Relaxed structures from a DFT study of the gas-phase ligand exchange CuCl + Zn(C2H5)2 → Cu(C2H5) + Zn(C2H5)Cl

They can include metastable forms and fragments. Learned potentials proposed many of the starting structures.

The reactants' complex (4 C, 1 Cl, 1 Cu, 10 H and 1 Zn atoms, singlet), relaxed in ωB97X-D3(BJ):
17
pbc="F F F"
Cu 1.16 1.119 2.336
Cl 1.082 3.195 1.589
Zn 0.08 1.358 0.303
C 0.501 -0.624 1.635
H -0.552 -0.769 1.328
H 0.518 -1.079 2.647
C 1.43 -1.416 0.699
H 1.404 -1.031 -0.336
H 2.48 -1.36 1.025
H 1.158 -2.485 0.647
C -0.835 1.218 -1.424
H -0.086 1.384 -2.219
H -1.547 2.056 -1.507
C -1.553 -0.121 -1.639
H -0.86 -0.976 -1.571
H -2.039 -0.178 -2.629
H -2.341 -0.289 -0.885

The reactants' complex (4 C, 1 Cl, 1 Cu, 10 H and 1 Zn atoms, singlet), relaxed in ωB97X-D3(BJ):
17
pbc="F F F"
Cu 2.083 0.853 0.444
Cl 2.713 1.14 2.415
Zn 0.165 -0.466 -0.064
C -1.277 -1.562 0.645
H -0.969 -2.619 0.553
H -2.164 -1.451 -0.002
C -1.627 -1.233 2.105
H -0.757 -1.347 2.771
H -1.981 -0.195 2.218
H -2.424 -1.892 2.49
C 1.344 0.573 -1.435
H 1.304 -0.327 -2.08
H 2.421 0.85 -1.531
C 0.468 1.696 -2.019
H -0.604 1.431 -2.014
H 0.737 1.925 -3.063
H 0.568 2.624 -1.436
